Relaxed structures from a DFT study of N on O's site in amorphous Ga2O3

They can include metastable forms and reference structures, such as a clean host or a free molecule. Learned potentials proposed many of the starting structures, and made any amorphous part.

A periodic cell (Ga72NO107, charge -1), relaxed in HSE06:
180
Lattice="12.7443 0 0 0 12.7443 0 0 0 12.7443" pbc="T T T"
O 3.419 11.133 0.218
Ga 7.873 12.066 0.227
O 4.304 3.771 0.521
O 8.902 10.52 0.643
O 0.905 12.333 0.551
O 10.783 3.858 0.667
O 9.762 7.813 0.739
Ga 1.674 10.657 0.655
O 0.75 2.432 0.832
O 7.78 5.302 0.835
Ga 8.06 7.082 0.793
O 6.215 11.302 0.753
Ga 11.785 12.285 0.803
O 1.637 5.234 0.921
O 5.17 6.311 0.905
Ga 8.721 3.667 1.031
Ga 5.99 4.552 1.122
Ga 5.967 9.515 1.143
Ga 1.992 1.158 1.185
O 12.614 7.49 1.251
O 6.901 2.954 1.379
O 8.268 0.536 1.534
Ga 11.887 2.694 1.556
Ga 4.498 11.815 1.626
O 11.102 0.99 1.685
Ga 2.898 4.094 1.69
O 11.52 10.634 1.656
O 7.035 8.246 1.873
Ga 10.952 7.284 2.025
O 3.077 7.643 2.021
Ga 1.402 6.742 2.148
O 5.202 0.612 2.266
O 1.505 9.904 2.329
Ga 9.697 10.34 2.338
Ga 6.853 1.448 2.39
O 2.799 2.46 2.439
O 4.66 10.128 2.437
O 2.754 12.699 2.579
O 9.255 3.034 2.658
Ga 4.585 6.513 2.712
O 10.186 5.953 2.862
Ga 9.515 1.085 2.971
O 5.787 5.022 2.99
Ga 3.133 9.213 2.977
O 3.196 5.265 3.108
O 12.045 3.631 3.175
O 10.675 8.794 3.151
Ga 12.55 10.121 3.161
Ga 4.029 1.508 3.399
Ga 10.309 4.293 3.489
O 8.088 10.075 3.535
O 9.96 11.867 3.529
O 0.082 11.862 3.694
Ga 6.985 8.574 3.839
O 7.779 1.002 3.927
N 0.791 6.553 3.875
O 5.286 7.774 3.932
O 5.59 2.27 4.183
Ga 1.709 12.684 4.195
O 8.293 7.342 4.335
O 10.588 1.608 4.401
Ga 5.668 4.071 4.539
Ga 11.606 0.161 4.614
Ga 0.13 2.916 4.625
Ga 2.133 5.538 4.721
O 3.011 9.087 4.745
Ga 9.901 8.175 4.766
O 0.48 1.174 4.929
O 12.649 9.424 4.905
Ga 8.886 11.17 4.877
O 3.108 1.278 4.999
O 1.757 3.713 5.04
O 9.424 4.527 5.118
Ga 0.059 7.413 5.324
Ga 6.734 0.932 5.415
O 2.505 11.593 5.419
Ga 8.187 5.88 5.517
O 9.897 9.806 5.601
O 3.319 6.647 5.723
Ga 4.465 8.198 5.678
O 4.306 4.173 5.822
O 6.675 4.963 5.779
O 11.002 7.115 5.823
O 6.375 9.343 5.79
O 5.359 12.366 5.795
O 7.859 12.093 6.04
O 11.967 3.601 6.082
Ga 1.948 9.909 6.108
Ga 3.052 2.864 6.165
O 11.036 12.065 6.208
Ga 3.651 0.025 6.409
Ga 11.625 10.244 6.373
Ga 10.194 3.625 6.527
O 0.993 5.791 6.566
Ga 6.45 11.032 6.598
O 1.024 8.23 6.79
O 6.926 1.997 6.901
O 8.483 7.113 6.895
O 5.588 7.193 6.887
Ga 5.101 5.389 7.07
O 9.79 2.023 7.239
O 3.46 9.29 7.158
O 0.544 10.785 7.178
O 4.035 1.683 7.298
Ga 0.485 4.222 7.268
Ga 2.365 6.853 7.324
Ga 7.075 8.263 7.344
Ga 10.741 0.445 7.639
O 2.024 3.287 7.717
Ga 10.217 6.91 7.688
O 9.727 4.943 7.774
O 11.172 9.024 7.754
O 8.123 9.938 7.919
O 2.838 12.021 8.004
Ga 8.17 1.498 8.205
Ga 5.46 2.3 8.25
O 3.582 5.704 8.213
O 12.449 0.775 8.305
O 5.656 10.868 8.265
O 5.737 4.149 8.408
Ga 0.029 8.177 8.42
Ga 0.958 12.077 8.414
Ga 3.849 10.503 8.486
O 11.871 6.556 8.59
O 9.286 0.129 8.764
O 12.325 3.826 8.804
Ga 9.778 9.695 8.931
O 6.427 0.964 9.136
O 1.877 7.349 9.11
O 6.626 8.312 9.23
Ga 8.926 4.448 9.349
O 9.534 7.765 9.285
O 10.944 11.171 9.412
Ga 2.589 3.13 9.476
Ga 7.055 10.122 9.523
O 8.178 2.797 9.552
Ga 12.497 2.162 9.697
O 7.607 5.622 9.841
O 0.423 9.307 9.784
O 4.222 2.555 10.023
Ga 11.891 5.301 9.981
Ga 3.137 6.142 9.97
O 1.517 1.755 10.08
Ga 5.988 4.779 10.135
Ga 7.943 7.387 10.128
O 3.504 9.652 10.098
O 1.022 11.847 10.289
Ga 5.645 0.022 10.452
O 8.727 10.062 10.501
O 3.902 12.202 10.499
Ga 10.033 12.669 10.533
O 10.964 1.697 10.602
O 2.252 4.616 10.586
O 10.219 4.794 10.58
Ga 2.004 8.687 10.551
O 4.891 6.132 10.707
Ga 12.183 10.664 10.723
O 6.14 11.021 10.86
Ga 2.329 0.318 10.97
Ga 7.503 2.107 11.269
O 12.5 3.782 11.255
O 0.006 6.417 11.344
O 8.378 0.198 11.402
O 6.227 3.607 11.489
O 2.772 7.265 11.534
Ga 4.427 10.497 11.479
O 11.187 9.157 11.589
Ga 10.647 3.278 11.653
O 11.239 11.933 11.833
O 5.961 1.132 11.9
Ga 4.614 2.486 11.916
O 7.889 7.922 11.874
Ga 0.996 4.907 11.985
Ga 9.374 9.217 12.088
O 8.888 2.841 12.161
Ga 4.481 7.183 12.221
Ga 12.473 8.039 12.236
O 1.106 9.399 12.177
O 3.086 1.275 12.405
O 5.037 8.93 12.406
